Relaxed surfaces of GaRh3O6 (R3)

Miller indices refer to the conventional cell with roughly a = 5.1 Å, c = 13.7 Å. A slab's termination, or an adsorbate's site, needn't be the most stable one. Unless it was free, the lattice is the bulk crystal's, which may come from another functional.

A (0001) slab (3 Ga, 18 O and 9 Rh atoms), relaxed in r2SCAN with the first 10 atoms held:
30
Lattice="5.1077 0 0 -2.5539 4.4234 0 0 0 27.5557" pbc="T T F"
Ga 0 2.949 11.763
O -0.746 1.369 12.567
O 1.741 3.093 12.567
O -0.996 4.385 12.567
Rh 2.554 1.474 13.57
Rh 0 0 13.934
O 3.344 0.176 14.915
O 1.035 1.439 14.915
O 3.283 2.808 14.915
Rh 0 2.949 15.792
Ga 0 0 8.025
O 1.792 0.065 7.993
O 4.155 1.519 7.993
O 1.715 2.839 7.993
Rh 0 2.949 9.045
Rh 2.554 1.474 9.223
O 0.825 1.626 10.328
O -1.559 2.896 10.328
O 0.734 4.325 10.328
Rh 0 0 11.201
Ga 2.554 1.474 16.354
O -0.813 1.587 17.17
O 1.586 2.926 17.17
O -0.773 4.334 17.17
Rh 0 0 18.272
Rh 0 2.949 18.494
O 0.712 1.406 19.507
O -1.693 3.104 19.507
O 0.98 4.337 19.507
Rh 2.554 1.474 20.05

A (01-12) slab (3 Ga, 18 O and 9 Rh atoms), relaxed in r2SCAN with the first 10 atoms held:
30
Lattice="5.1077 0 0 0 5.4585 0 0 0 24.0567" pbc="T T F"
O 1.808 1.563 10.892
O 0.729 4.317 10.95
Rh 0 2.464 11.345
Rh 2.554 5.131 11.305
O 4.112 0.803 12.077
O 3.589 3.577 12.102
Rh 2.554 1.974 12.783
Ga 0 4.809 12.851
O 1.741 0.105 13.163
O 0.79 2.895 13.164
O 3.222 1.246 7.303
O 4.305 3.948 7.251
Rh 4.974 2.073 7.657
Rh 2.577 4.856 7.672
O 0.971 0.516 8.386
O 1.509 3.221 8.355
Ga 2.469 1.747 9.059
Rh 5.078 4.373 9.054
O 4.255 2.518 9.467
O 3.322 5.293 9.463
O 3.302 1.926 14.64
O 4.353 4.648 14.677
Rh 2.529 0.094 15.096
Rh 0.013 2.771 15.065
O 1.019 1.227 15.862
O 1.549 3.875 15.892
Ga 2.695 2.402 16.457
Rh 5.028 5.092 16.516
O 3.277 0.574 16.897
O 4.301 3.236 16.902
